Relaxed structures from a DFT study of these cases:
- W on Ga's site with added H near the interface of amorphous SiO2 on amorphous InGaZnO4 (model 2)
- W on Ga's site near the interface of amorphous SiO2 on amorphous InGaZnO4 (model 2)

They can include metastable forms and reference structures, such as a clean host or a free molecule. Learned potentials proposed many of the starting structures, and made any amorphous part.

A periodic cell (Ga19HIn20O150Si35WZn20), relaxed in r2SCAN:
246
Lattice="11 0 0 0 11 0 0 0 26.7144" pbc="T T T"
In -0.001 9.066 0
In 8.436 5.899 0.106
Zn 9.03 1.199 0.222
O 6.995 1.525 0.164
Zn 10.719 3.561 0.608
O 7.228 4.046 0.56
O 6.659 6.986 0.677
O 6.77 9.552 0.883
Zn 5.884 0.249 0.955
O 9.751 10.564 0.957
Ga 2.537 10.569 1.054
Zn 2.68 7.625 1.155
O 9.718 7.792 1.185
O 3.952 6.313 1.643
Zn 2.357 2.591 1.74
O 4.219 0.076 1.762
O 9.534 2.436 1.774
O 1.463 9.199 1.751
O 1.018 4.1 2.005
O 1.623 0.883 2.133
O 9.076 5.375 2.091
In 8.498 9.24 2.2
Zn 10.701 6.605 2.34
Zn 10.575 0.76 2.424
In 7.895 3.501 2.577
In 5.727 6.707 2.556
O 3.573 3.39 2.925
O 1.486 6.881 2.919
In 2.85 5.3 3.148
O 6.6 2.046 3.337
O 7.471 7.712 3.423
Ga 4.556 10.356 3.457
O 8.962 10.832 3.499
Ga 1.646 8.639 3.585
O 6.751 5.135 3.668
O 3.542 8.841 3.7
In 0.064 3.657 3.805
Ga 8.475 6.041 3.835
O 6.346 10.248 3.811
Zn 4.83 2.482 4.041
Zn 1.922 0.868 4.243
O 0.167 1.675 4.25
Ga 7.425 0.698 4.306
O 9.131 4.106 4.396
O 4.462 6.343 4.36
O 10.053 6.821 4.371
O 3.858 0.712 4.5
O 0.87 10.054 4.539
Zn 10.073 0.17 5.146
O 1.557 4.699 5.064
Zn 6.889 8.722 5.129
Ga 5.711 5.264 5.379
Ga 3.742 7.779 5.416
O 1.823 7.851 5.52
O 8.56 1.366 5.632
O 4.573 3.732 5.599
In 0.269 6.382 6.019
O 5.015 9.075 6.022
Ga 2.785 3.706 6.146
O 6.699 6.834 6.166
O 8.262 9.64 6.168
O 2.372 1.896 6.33
O 6.114 1.083 6.449
In 8.959 3.272 6.394
Ga 1.045 9.516 6.362
In 4.309 0.14 6.545
O 7.008 4.314 6.483
O 10.968 0.018 6.929
O 4.064 6.617 6.918
O 9.577 5.326 7.055
O 2.602 10.09 7.144
Zn 7.816 0.412 7.309
Ga 0.889 1.531 7.383
Zn 6.109 2.813 7.358
O 10.805 2.977 7.439
Ga 7.789 5.878 7.357
O 10.864 8.36 7.379
Zn 5.504 7.844 7.535
Ga 9.054 8.886 7.606
O 2.814 4.214 7.914
O 1.061 6.115 8.093
O 8.047 2.29 8.217
Ga 3.001 6.085 8.304
O 8.333 7.405 8.436
Zn 10.947 4.575 8.468
O 4.263 0.77 8.706
O 8.407 10.142 8.873
Zn 3.341 2.701 8.982
O 7.409 5.184 9.116
Ga 0.712 7.791 9.092
O 1.68 1.44 9.173
O 5.345 3.194 9.158
O 2.613 7.881 9.167
In 2.715 10.355 9.172
O 5.437 8.512 9.268
O 4.266 5.964 9.79
Ga 8.724 2.737 9.854
Ga 5.78 4.848 9.925
Ga 8.887 6.187 9.88
O 0.715 9.613 9.927
Zn 9.923 10.467 10.081
In 5.589 1.346 10.245
O 9.776 4.354 10.19
O 10.496 7.13 10.318
O 9.946 1.437 10.448
In 7.131 8.931 10.402
Ga 4.108 7.812 10.522
H 3.425 4.829 10.564
Ga 0.75 1.596 10.746
O 3.216 3.877 10.772
O 3.525 9.826 11.008
O 7.432 2.272 11.167
O 8.046 7.068 11.276
O 6.233 10.723 11.373
O 3.827 1.681 11.642
O 8.873 9.712 11.634
O 6.06 4.869 11.717
O 5.571 8.069 11.901
In 1.653 9.334 11.892
O 1.105 2.997 12.003
Zn 10.709 4.464 11.978
O 2.837 7.535 11.994
O 0.93 0.377 12.117
In 7.924 0.517 12.384
In 9.761 7.85 12.355
W 3.18 3.095 12.559
Zn 6.676 3.412 12.821
In 6.739 6.485 12.844
In 4.697 9.8 12.765
O 10.723 6.071 12.954
In 3.144 5.932 13.267
O 4.612 3.479 13.458
In 0.342 1.687 13.644
O 0.358 8.779 13.567
O 6.628 1.686 13.718
O 7.875 4.728 13.816
O 2.652 9.957 13.844
O 9.374 0.702 13.896
O 10.222 3.453 13.866
O 8.29 7.541 13.969
O 5.125 6.494 14.23
O 2.327 2.575 14.324
O 5.84 10.334 14.348
Si 1.294 9.612 14.63
Si 9.016 4.091 14.747
Zn 0.359 5.991 14.676
Si 5.904 0.836 14.909
O 0.377 10.923 15.118
O 4.407 1.328 15.331
Si 9.707 10.913 15.274
O 2.059 6.378 15.363
Si 8.144 8.124 15.461
O 8.93 9.54 15.457
Si 3.296 2.417 15.697
O 8.303 3.063 15.745
Si 5.277 7.168 15.697
O 9.868 5.131 15.819
O 3.98 8.101 15.926
O 6.581 8.102 15.852
O 1.455 8.841 16.034
O 3.992 3.8 16.158
O 6.804 0.961 16.267
Si 2.487 7.63 16.32
O 9.411 0.834 16.552
Si 8.117 1.785 16.705
O 8.857 7.297 16.659
O 5.32 5.997 16.815
O 2.279 1.946 16.855
Si 9.373 5.897 17.235
Si 4.759 4.587 17.349
O 5.993 3.742 17.948
O 2.466 7.34 17.885
O 8.276 5.003 17.98
O 0.493 0.664 18.245
O 8.104 2.331 18.217
O 10.583 6.206 18.251
Si 1.762 1.685 18.362
Si 7.46 3.754 18.631
O 3.715 4.802 18.551
O 1.295 3.064 19.082
O 2.917 0.959 19.254
O 9.895 9.634 19.304
Si 2.571 7.816 19.422
Si 10.802 10.98 19.541
O 3.068 9.335 19.607
Si 10.873 6.49 19.844
O 1.112 7.506 20.031
Si 3.829 5.292 20.093
O 7.483 3.852 20.233
O 3.624 6.883 20.182
O 9.868 1.062 20.31
Si 2.64 10.736 20.304
Si 1.256 3.813 20.531
O 0.162 5.024 20.491
O 9.66 7.322 20.543
O 1.049 10.645 20.534
O 5.285 5.079 20.673
Si 9.294 8.904 20.669
O 2.692 4.471 20.885
O 7.698 9.003 20.976
Si 6.518 4.394 21.421
O 3.347 0.028 21.712
O 0.985 2.685 21.655
O 7.75 0.514 21.825
Si 9.371 0.552 21.772
O 9.852 9.95 21.839
O 5.598 9.902 22.202
Si 7.192 10.01 22.178
O 5.911 3.162 22.265
O 7.256 5.487 22.319
O 10.008 1.499 22.905
Si 4.389 10.709 22.904
Si 0.448 2.231 23.109
O 8.759 7.455 23.343
O 9.588 5.045 23.369
Si 8.229 5.925 23.537
O 4.999 1.057 23.556
Si 5.359 2.624 23.668
O 7.789 9.776 23.671
O 1.364 1.221 23.998
O 0.461 3.511 24.072
O 3.714 9.838 24.079
O 3.976 3.352 24.167
O 0.937 6.02 24.233
Si 10.768 4.909 24.444
Si 8.828 8.723 24.354
O 6.506 2.925 24.778
O 3.239 7.334 24.753
O 10.276 9.218 24.785
O 7.568 5.705 24.961
Si 3.95 8.72 25.232
Si 2.056 6.388 25.345
O 5.555 8.495 25.368
Si 1.181 1.312 25.624
Si 3.464 3.538 25.694
O 8.115 8.279 25.762
O 2.745 4.971 25.869
O 10.236 4.914 25.996
O 10.766 1.902 26.141
O 2.375 2.382 26.212
O 1.482 10.854 26.24
Si 6.381 2.992 26.399
O 1.309 7.187 26.534
Si 6.682 8.343 26.499
O 4.758 3.214 26.659
O 3.468 9.151 26.707

A periodic cell (Ga19HIn20O150Si35WZn20, charge +3, net moment 1 μB), relaxed in r2SCAN:
246
Lattice="11 0 0 0 11 0 0 0 26.7144" pbc="T T T"
O 7.025 1.445 0.144
In 8.436 5.849 0.089
O 7.289 3.951 0.566
Zn 10.731 3.537 0.65
O 6.676 6.938 0.687
O 9.656 10.498 0.816
Zn 5.83 0.182 0.882
O 6.711 9.49 0.876
Ga 2.533 10.521 1.04
Zn 2.702 7.596 1.139
O 9.744 7.764 1.192
Zn 2.385 2.569 1.694
O 3.954 6.285 1.666
O 4.178 0.099 1.773
O 1.464 9.177 1.763
O 1.066 4.095 2.031
O 9.753 2.484 2.082
O 9.083 5.365 2.099
In 8.468 9.184 2.13
Zn 10.517 0.634 2.183
O 1.511 0.886 2.155
Zn 10.732 6.561 2.318
In 7.944 3.511 2.591
In 5.734 6.685 2.554
O 3.562 3.336 2.94
O 1.494 6.851 2.938
In 2.835 5.253 3.141
O 6.626 2.069 3.316
O 7.472 7.718 3.418
O 9.036 10.815 3.402
Ga 4.57 10.38 3.472
Ga 1.653 8.593 3.587
In 0.041 3.478 3.74
O 6.791 5.143 3.687
O 3.548 8.869 3.738
Ga 8.504 6.059 3.833
O 6.37 10.276 3.799
Zn 4.85 2.471 4.04
Zn 1.913 0.718 4.086
Ga 7.5 0.71 4.191
O 9.188 4.127 4.436
O 4.481 6.357 4.373
O 10.059 6.858 4.385
O 3.824 0.711 4.526
O 0.847 10.003 4.528
O 0.469 1.781 4.841
O 1.565 4.673 5.064
Zn 6.901 8.729 5.115
Zn 9.979 10.906 5.162
Ga 5.748 5.291 5.367
Ga 3.779 7.804 5.419
O 1.841 7.828 5.542
O 8.59 1.345 5.569
O 4.624 3.756 5.569
In 0.274 6.332 5.986
Ga 2.855 3.776 6.127
O 5.067 9.108 6.053
O 8.38 9.636 6.061
O 6.711 6.873 6.18
In 8.933 3.287 6.382
Ga 1.09 9.484 6.376
O 6.091 1.127 6.511
O 7.005 4.343 6.516
In 4.296 0.173 6.582
O 2.614 1.98 6.683
Ga 0.788 1.631 6.76
O 4.091 6.686 6.948
O 0.002 10.977 6.912
O 9.55 5.358 7.095
O 2.644 10.036 7.179
Zn 7.803 0.461 7.251
Zn 6.076 2.856 7.388
Ga 7.774 5.911 7.368
O 10.872 8.354 7.398
O 10.764 2.956 7.454
Ga 9.083 8.886 7.548
Zn 5.49 7.908 7.588
O 2.89 4.32 7.882
O 1.001 6.103 8.084
O 8.034 2.318 8.198
Ga 2.933 6.143 8.234
Zn 10.911 4.556 8.467
O 8.275 7.486 8.465
Zn 3.23 2.609 8.734
O 4.309 0.708 8.786
O 8.411 10.188 8.773
O 7.362 5.242 9.142
Ga 0.665 7.765 9.11
O 5.275 3.198 9.199
O 2.574 7.827 9.159
In 2.607 10.481 9.186
O 1.741 1.439 9.343
O 5.446 8.342 9.427
Ga 8.732 2.71 9.827
O 4.233 5.922 9.873
Ga 8.823 6.221 9.911
O 0.684 9.599 9.932
Ga 5.804 4.791 9.988
Zn 9.929 10.492 9.99
O 9.72 4.352 10.203
In 7.232 8.982 10.24
In 5.548 1.389 10.32
H 3.624 5.282 10.342
O 10.411 7.15 10.331
O 9.906 1.412 10.485
Ga 3.95 7.874 10.567
O 2.966 3.909 10.652
Ga 0.697 1.564 10.775
O 3.456 9.803 11.019
O 7.431 2.242 11.131
O 7.923 7.133 11.292
O 6.238 10.657 11.344
O 8.888 9.723 11.554
O 6.011 4.825 11.795
O 2.475 7.398 11.848
In 1.555 9.349 11.909
O 4.172 1.959 12.043
O 1.038 3.029 12.003
Zn 10.537 4.483 12.022
O 0.993 0.419 12.187
W 2.966 3.268 12.288
O 5.08 7.874 12.257
In 7.926 0.484 12.397
In 9.696 7.876 12.395
Zn 6.842 3.412 12.761
In 4.678 9.939 12.758
In 6.755 6.47 12.919
O 10.636 6.092 12.983
O 3.545 4.67 13.171
In 3.53 6.765 13.476
O 0.295 8.791 13.619
O 6.651 1.765 13.681
O 7.985 4.775 13.727
O 9.416 0.665 13.85
In 0.419 1.704 13.753
O 10.22 3.423 13.828
O 2.651 9.806 13.834
O 8.212 7.665 13.996
O 2.318 2.605 14.292
O 5.881 10.423 14.301
O 5.365 6.418 14.503
Si 9.066 4.123 14.737
Zn 0.409 6.072 14.654
Si 1.275 9.599 14.664
Si 5.923 0.928 14.89
O 0.41 10.942 15.135
O 4.432 1.45 15.246
O 2.158 6.518 15.216
Si 9.728 10.954 15.276
Si 8.186 8.181 15.533
O 8.967 9.591 15.529
Si 3.278 2.497 15.66
O 8.264 3.138 15.701
O 9.952 5.119 15.798
Si 5.395 7.207 15.929
O 4.046 8.127 15.887
O 4.015 3.881 16.113
O 6.662 8.179 16.07
O 1.486 8.87 16.081
O 6.835 1.013 16.232
Si 2.546 7.68 16.335
O 9.459 0.958 16.484
O 8.993 7.289 16.603
Si 8.134 1.859 16.681
O 2.312 1.994 16.85
O 5.276 6.08 17.061
Si 9.437 5.883 17.228
Si 4.741 4.583 17.398
O 6.012 3.743 17.919
O 8.28 5.037 17.932
O 2.529 7.292 17.862
O 0.512 0.658 18.219
O 8.145 2.381 18.191
O 10.642 6.155 18.246
Si 1.785 1.679 18.355
Si 7.475 3.79 18.618
O 3.678 4.683 18.592
O 1.304 3.031 19.112
O 2.943 0.923 19.219
O 9.907 9.624 19.276
Si 2.608 7.775 19.42
Si 10.822 10.966 19.518
O 3.098 9.296 19.58
Si 10.899 6.455 19.848
O 1.145 7.465 20.007
Si 3.816 5.229 20.121
O 7.507 3.875 20.216
O 3.653 6.828 20.163
O 9.893 1.042 20.306
Si 2.664 10.703 20.272
O 0.156 4.994 20.51
O 9.685 7.302 20.517
O 1.072 10.613 20.499
Si 1.25 3.781 20.558
Si 9.31 8.883 20.638
O 5.276 5.01 20.682
O 2.675 4.447 20.939
O 7.714 8.962 20.954
Si 6.527 4.359 21.42
O 0.972 2.66 21.689
O 3.36 10.994 21.689
O 7.754 0.471 21.806
Si 9.375 0.515 21.754
O 9.864 9.917 21.82
Si 7.197 9.965 22.15
O 5.604 9.846 22.187
O 5.948 3.11 22.265
O 7.244 5.454 22.331
O 9.992 1.447 22.919
Si 4.399 10.664 22.878
Si 0.426 2.183 23.122
O 9.565 4.974 23.412
O 8.773 7.396 23.359
Si 8.216 5.878 23.546
O 5.017 1.001 23.553
Si 5.381 2.565 23.654
O 7.786 9.732 23.655
O 1.333 1.171 24.031
O 0.433 3.433 24.136
O 3.715 9.803 24.065
O 3.995 3.286 24.18
O 0.923 5.952 24.265
Si 8.822 8.683 24.336
Si 10.752 4.845 24.471
O 6.526 2.866 24.779
O 3.213 7.298 24.761
O 10.268 9.197 24.77
O 7.541 5.672 24.973
Si 3.94 8.683 25.208
Si 2.058 6.327 25.352
O 5.538 8.419 25.358
Si 1.156 1.288 25.642
Si 3.486 3.488 25.697
O 8.116 8.255 25.767
O 2.77 4.923 25.886
O 10.232 4.86 26.038
O 10.727 1.854 26.213
O 2.361 2.349 26.25
O 1.443 10.834 26.282
Si 6.403 2.931 26.391
Si 6.668 8.279 26.476
Zn 8.97 1.041 26.638
O 1.315 7.127 26.558
O 4.78 3.145 26.674
In 0.011 8.976 26.663
O 3.47 9.133 26.697

A periodic cell (Ga19HIn20O150Si35WZn20, charge +1, net moment 1 μB), relaxed in r2SCAN:
246
Lattice="11 0 0 0 11 0 0 0 26.7144" pbc="T T T"
O 3.459 9.124 -0.003
In 8.431 5.867 0.092
Zn 8.972 1.183 0.16
O 6.95 1.496 0.174
Zn 10.688 3.527 0.632
O 7.23 4.008 0.58
O 6.666 6.957 0.673
O 9.658 10.503 0.848
Zn 5.806 0.202 0.899
O 6.693 9.51 0.873
Ga 2.507 10.521 1.045
Zn 2.684 7.581 1.143
O 9.716 7.753 1.177
O 3.966 6.276 1.643
Zn 2.336 2.567 1.691
O 4.152 0.093 1.78
O 9.55 2.352 1.812
O 1.434 9.175 1.755
O 0.992 4.049 2.03
O 9.098 5.336 2.073
In 8.457 9.208 2.143
O 1.49 0.876 2.158
Zn 10.508 0.617 2.279
Zn 10.736 6.549 2.288
In 5.747 6.683 2.542
In 7.93 3.475 2.582
O 3.524 3.322 2.939
O 1.513 6.835 2.891
In 2.885 5.266 3.158
O 6.611 2.064 3.377
O 7.493 7.701 3.404
O 9.013 10.824 3.44
Ga 4.577 10.348 3.466
Ga 1.648 8.579 3.576
O 6.806 5.13 3.666
O 3.549 8.837 3.696
Ga 8.52 6.033 3.801
O 6.382 10.258 3.78
In 0.146 3.574 3.861
Zn 4.818 2.456 4.043
Zn 1.926 0.708 4.09
Ga 7.449 0.712 4.307
O 10.095 6.792 4.35
O 9.198 4.041 4.376
O 4.505 6.338 4.352
O 3.835 0.68 4.526
O 0.846 9.996 4.514
O 0.5 1.792 4.827
O 1.621 4.713 5.088
Zn 6.936 8.706 5.103
Zn 9.956 10.826 5.197
Ga 5.78 5.262 5.356
Ga 3.783 7.78 5.4
O 1.851 7.826 5.502
O 8.639 1.303 5.622
O 4.631 3.756 5.563
In 0.277 6.37 6.023
O 5.085 9.073 5.986
O 8.422 9.57 6.065
Ga 2.884 3.794 6.175
O 6.736 6.826 6.161
O 6.172 1.066 6.43
In 8.978 3.252 6.373
Ga 1.113 9.482 6.369
O 7.044 4.297 6.477
In 4.355 0.125 6.571
O 2.647 1.985 6.656
Ga 0.829 1.617 6.762
O 4.083 6.652 6.917
O 0.038 10.97 6.903
O 9.598 5.308 7.021
O 2.677 10.012 7.16
Zn 7.867 0.443 7.337
Ga 7.831 5.867 7.345
Zn 6.148 2.796 7.374
O 10.818 2.961 7.418
O 10.903 8.345 7.379
Zn 5.54 7.852 7.519
Ga 9.096 8.859 7.597
O 2.893 4.304 7.944
O 1.031 6.101 8.081
O 8.068 2.311 8.206
Ga 2.976 6.142 8.274
O 8.371 7.388 8.421
Zn 10.956 4.54 8.464
O 4.343 0.71 8.707
Zn 3.28 2.566 8.703
O 8.43 10.146 8.806
O 5.301 3.173 9.149
O 7.449 5.169 9.095
Ga 0.712 7.777 9.112
O 2.609 7.804 9.186
In 2.621 10.501 9.164
O 1.749 1.457 9.286
O 5.472 8.444 9.27
O 4.327 5.951 9.812
Ga 8.73 2.747 9.86
Ga 5.866 4.769 9.929
Ga 8.896 6.194 9.905
O 0.709 9.601 9.912
Zn 9.931 10.492 10.058
O 9.795 4.363 10.183
In 5.513 1.383 10.32
O 10.494 7.141 10.339
H 3.783 5.313 10.388
In 7.117 8.946 10.433
O 9.931 1.444 10.453
Ga 4.088 7.919 10.548
Ga 0.745 1.615 10.76
O 3.514 9.842 10.94
O 3.329 4.028 10.975
O 7.407 2.291 11.131
O 8.032 7.097 11.269
O 6.248 10.748 11.35
O 8.866 9.737 11.593
O 6.156 4.897 11.69
O 3.85 1.528 11.826
O 5.556 8.145 11.902
In 1.649 9.358 11.888
O 1.114 3.02 11.98
Zn 10.749 4.49 12.016
O 2.824 7.568 11.977
O 0.88 0.375 12.12
In 7.925 0.557 12.372
In 9.731 7.88 12.388
W 3.224 3.108 12.477
In 4.656 9.889 12.752
Zn 6.652 3.469 12.89
In 6.706 6.534 12.857
O 10.644 6.094 12.988
O 4.626 3.59 13.403
In 3.035 5.973 13.37
O 0.358 8.8 13.558
In 0.385 1.724 13.662
O 6.627 1.712 13.692
O 10.2 3.46 13.842
O 7.874 4.785 13.821
O 2.648 9.983 13.816
O 9.374 0.716 13.859
O 8.239 7.624 13.955
O 5.114 6.566 14.229
O 2.32 2.546 14.317
O 5.848 10.367 14.307
Si 1.293 9.647 14.622
Si 9.013 4.123 14.74
Zn 0.373 6.005 14.683
Si 5.906 0.862 14.894
O 0.373 10.962 15.085
O 4.419 1.356 15.316
Si 9.702 10.95 15.252
O 1.982 6.422 15.517
Si 8.124 8.169 15.471
O 8.93 9.577 15.463
Si 3.276 2.421 15.683
O 8.27 3.091 15.713
Si 5.259 7.209 15.71
O 9.87 5.133 15.823
O 3.957 8.131 15.949
O 6.567 8.143 15.883
O 1.462 8.926 16.044
O 6.822 0.965 16.239
O 3.964 3.809 16.151
Si 2.462 7.701 16.391
O 9.43 0.894 16.515
O 8.864 7.309 16.626
Si 8.116 1.817 16.683
O 5.299 6.014 16.8
O 2.29 1.923 16.862
Si 9.368 5.915 17.23
Si 4.729 4.607 17.337
O 5.967 3.768 17.943
O 8.259 5.031 17.973
O 2.462 7.469 17.96
O 8.091 2.361 18.193
O 0.487 0.646 18.252
O 10.57 6.232 18.256
Si 1.755 1.673 18.363
O 3.686 4.841 18.539
Si 7.439 3.779 18.616
O 1.266 3.051 19.075
O 2.899 0.961 19.283
O 9.891 9.628 19.311
Si 2.557 7.845 19.517
Si 10.786 10.983 19.551
O 3.068 9.347 19.765
Si 10.851 6.492 19.855
Si 3.799 5.287 20.093
O 1.089 7.499 20.093
O 7.464 3.851 20.223
O 3.605 6.875 20.236
O 9.829 1.056 20.308
Si 2.614 10.775 20.369
Si 1.225 3.804 20.519
O 0.128 5.014 20.485
O 9.627 7.316 20.547
O 1.018 10.682 20.575
O 5.249 5.038 20.676
Si 9.266 8.899 20.665
O 2.661 4.456 20.873
O 7.665 9.005 20.962
Si 6.491 4.368 21.413
O 0.957 2.682 21.655
O 3.31 0.113 21.778
O 7.719 0.512 21.838
Si 9.339 0.544 21.77
O 9.813 9.94 21.845
O 5.558 9.911 22.193
Si 7.155 10.005 22.165
O 5.903 3.13 22.272
O 7.217 5.458 22.327
O 9.986 1.48 22.91
Si 4.371 10.722 22.927
Si 0.426 2.211 23.1
O 8.728 7.423 23.339
O 9.548 5.004 23.39
Si 8.194 5.897 23.536
O 5.014 1.035 23.622
Si 5.357 2.608 23.679
O 7.745 9.748 23.661
O 1.34 1.202 24.005
O 0.442 3.479 24.087
O 3.696 9.831 24.095
O 3.963 3.327 24.178
O 0.895 5.995 24.243
Si 8.797 8.703 24.329
Si 10.737 4.871 24.45
O 3.193 7.318 24.748
O 6.494 2.932 24.797
O 10.256 9.185 24.75
O 7.537 5.695 24.969
Si 3.924 8.694 25.221
Si 2.025 6.359 25.338
O 5.522 8.429 25.354
Si 1.151 1.297 25.622
Si 3.447 3.52 25.697
O 8.099 8.281 25.759
O 2.719 4.949 25.873
O 10.221 4.873 26.012
O 10.735 1.875 26.156
O 2.351 2.361 26.236
O 1.451 10.843 26.26
Si 6.357 2.977 26.413
O 1.29 7.155 26.545
Si 6.656 8.303 26.475
O 4.734 3.204 26.678
In 10.97 9.004 26.667

A periodic cell (Ga19HIn20O150Si35WZn20, charge +4), relaxed in r2SCAN:
246
Lattice="11 0 0 0 11 0 0 0 26.7144" pbc="T T T"
In 8.369 5.808 0.029
In 10.968 9.067 0.019
O 3.492 9.096 0.084
Zn 9.027 1.193 0.204
O 6.997 1.488 0.238
Zn 10.764 3.561 0.502
O 7.218 3.986 0.567
O 6.648 6.903 0.723
Zn 5.853 0.142 0.847
O 6.751 9.469 0.914
O 9.721 10.591 1.008
Zn 2.659 7.581 1.145
Ga 2.535 10.527 1.068
O 9.73 7.881 1.287
Zn 2.409 2.549 1.632
O 3.926 6.277 1.695
O 4.223 0.075 1.768
O 9.639 2.488 1.847
O 1.48 9.169 1.805
O 1.098 4.11 1.889
O 9.085 5.388 2.041
O 1.63 0.869 2.162
In 8.466 9.262 2.241
Zn 10.718 6.615 2.274
Zn 10.595 0.718 2.397
In 7.892 3.465 2.543
In 5.7 6.685 2.576
O 1.451 6.836 2.99
O 3.423 3.279 3.077
In 2.795 5.242 3.114
Ga 4.561 10.284 3.414
O 6.642 2.066 3.471
In 0.023 3.547 3.545
O 7.427 7.679 3.461
O 6.764 5.103 3.648
Ga 1.675 8.599 3.604
O 8.909 10.825 3.572
Ga 8.497 6.052 3.752
O 3.572 8.775 3.799
O 6.322 10.183 3.874
Zn 4.817 2.388 3.966
Zn 1.941 0.862 4.217
O 0.183 1.674 4.316
O 9.193 4.118 4.301
Ga 7.37 0.657 4.443
O 4.421 6.225 4.443
O 10.005 6.862 4.412
O 3.865 0.624 4.517
O 0.906 10.007 4.582
O 1.485 4.642 5.027
Zn 10.128 0.11 5.096
Zn 6.896 8.643 5.158
Ga 5.771 5.175 5.318
Ga 3.733 7.645 5.503
O 1.826 7.779 5.574
O 8.659 1.333 5.711
O 4.614 3.643 5.655
In 0.291 6.325 5.941
Ga 2.747 3.678 6.042
O 5.068 8.883 6.135
In 9.079 3.266 6.207
O 6.628 6.687 6.233
O 8.265 9.548 6.224
O 6.232 0.895 6.252
O 2.32 1.883 6.315
O 7.143 4.182 6.406
Ga 1.068 9.469 6.39
In 4.415 10.9 6.442
Zn 6.023 2.701 6.926
O 10.989 10.975 6.935
O 9.633 5.256 6.978
O 3.971 6.547 7.12
O 2.667 9.917 7.182
Zn 7.976 0.311 7.288
Ga 0.816 1.542 7.323
Ga 7.839 5.771 7.297
O 10.935 8.374 7.496
Ga 9.118 8.79 7.627
O 10.583 2.84 7.671
Zn 5.478 7.678 7.667
O 2.615 4.096 7.853
O 1.001 6.135 8.142
Zn 10.965 4.557 8.414
Ga 2.858 5.924 8.414
O 8.347 7.289 8.357
O 4.424 0.688 8.468
O 7.845 1.923 8.504
Zn 3.46 2.501 8.569
O 5.371 3.171 8.763
O 8.499 10.012 8.917
O 1.729 1.44 9.07
O 7.414 5.117 9.098
In 2.719 10.514 9.107
Ga 0.742 7.804 9.217
O 5.445 8.148 9.493
O 2.619 7.539 9.591
In 6.092 1.368 9.681
Ga 5.799 4.664 9.737
Ga 8.854 2.73 9.845
Ga 8.853 6.22 9.865
O 3.888 5.119 9.951
O 0.78 9.697 10.018
O 9.784 4.427 10.134
Zn 9.959 10.55 10.095
O 10.38 7.255 10.317
O 10.15 1.526 10.417
In 7.137 8.974 10.429
Ga 0.914 1.979 10.633
O 3.885 2.374 10.821
Ga 4.017 8.198 10.786
O 3.547 10.077 10.913
O 6.396 10.85 11.009
O 7.54 2.414 11.169
O 1.565 3.68 11.196
O 7.913 7.057 11.238
H 3.719 1.63 11.422
W 3.436 4.2 11.562
O 5.614 4.735 11.605
O 8.874 9.772 11.659
Zn 10.777 4.719 11.88
In 1.7 9.949 11.957
O 1.265 1.032 12.174
O 5.46 8.126 12.158
In 7.801 0.552 12.39
In 9.662 7.933 12.369
O 2.733 5.544 12.522
O 2.833 8.158 12.461
Zn 6.68 3.401 12.69
In 6.638 6.45 12.817
O 10.82 6.299 12.883
O 4.084 3.495 13.106
Zn 1.493 7.019 13.285
O 10.239 3.601 13.538
O 7.872 4.767 13.502
O 0.36 9.044 13.463
O 6.412 1.724 13.561
In 4.334 9.217 13.62
O 9.39 0.813 13.77
In 0.423 1.925 13.854
O 8.18 7.542 13.895
O 2.527 10.351 14.046
O 5.204 6.15 14.426
O 5.771 10.415 14.358
Si 9.04 4.214 14.525
In 3.374 4.914 14.527
Si 1.173 9.776 14.701
Si 5.734 0.953 14.836
O 2.023 2.954 14.791
O 0.247 0.039 15.195
Si 9.565 0.015 15.18
O 4.218 1.433 15.175
O 2.134 6.413 15.224
O 8.807 9.62 15.219
O 8.308 3.037 15.355
Si 8.144 8.152 15.391
O 4.015 8.133 15.645
O 9.68 5.16 15.685
Si 5.305 7.082 15.776
O 6.574 8.037 15.829
Si 3.116 2.365 15.853
O 1.423 8.809 15.95
O 6.613 1.249 16.172
Si 2.506 7.649 16.227
O 3.927 3.806 16.261
O 9.198 0.866 16.468
Si 8.02 1.967 16.532
O 8.953 7.427 16.561
O 5.049 6.075 16.991
O 2.39 1.759 17.107
Si 9.319 5.94 17.086
Si 4.644 4.605 17.549
O 8.064 5.233 17.832
O 2.66 7.409 17.775
O 8.147 2.597 17.996
O 5.92 3.788 17.992
O 10.495 6.095 18.171
O 0.407 0.64 18.336
Si 1.69 1.624 18.56
Si 7.438 3.927 18.568
O 3.552 4.716 18.685
O 1.236 3.057 19.146
O 9.751 9.612 19.326
Si 2.544 7.797 19.367
O 2.805 0.94 19.508
O 3.005 9.31 19.62
Si 10.688 10.921 19.608
Si 10.786 6.449 19.751
O 1.036 7.467 19.788
O 7.473 3.959 20.166
Si 3.708 5.254 20.231
O 3.52 6.845 20.203
O 9.777 1.013 20.39
Si 2.52 10.632 20.433
O 0.086 5.027 20.479
O 9.607 7.281 20.5
Si 1.151 3.804 20.595
O 0.924 10.506 20.586
O 5.194 5.029 20.719
Si 9.193 8.844 20.69
O 2.577 4.451 21.032
O 7.604 8.908 21.038
Si 6.508 4.417 21.402
O 0.839 2.658 21.687
Si 9.28 0.478 21.845
O 7.661 0.43 21.909
O 9.751 9.871 21.883
O 3.19 10.852 21.862
Si 7.107 9.919 22.238
O 5.996 3.162 22.28
O 7.237 5.545 22.26
O 5.512 9.816 22.269
O 9.931 1.411 22.991
Si 4.332 10.657 22.972
Si 0.358 2.175 23.145
O 9.548 4.982 23.342
O 8.815 7.404 23.39
O 4.955 1.051 23.501
Si 8.207 5.896 23.503
Si 5.376 2.595 23.642
O 7.693 9.671 23.741
O 1.321 1.177 24.011
O 0.406 3.454 24.124
O 4.008 3.352 24.165
O 0.908 5.984 24.241
O 3.725 9.872 24.244
Si 10.729 4.877 24.412
Si 8.803 8.677 24.388
O 6.498 2.823 24.803
O 3.191 7.322 24.809
O 10.213 9.263 24.842
O 7.495 5.634 24.903
Si 3.945 8.677 25.298
Si 2.014 6.35 25.362
O 5.541 8.399 25.422
Si 1.175 1.262 25.626
Si 3.465 3.516 25.674
O 8.125 8.154 25.81
O 2.718 4.932 25.884
O 10.188 4.91 25.973
O 10.77 1.856 26.187
O 2.383 2.336 26.214
O 1.468 10.811 26.277
Si 6.357 2.929 26.406
Si 6.681 8.25 26.527
O 1.26 7.131 26.577
O 4.738 3.179 26.686
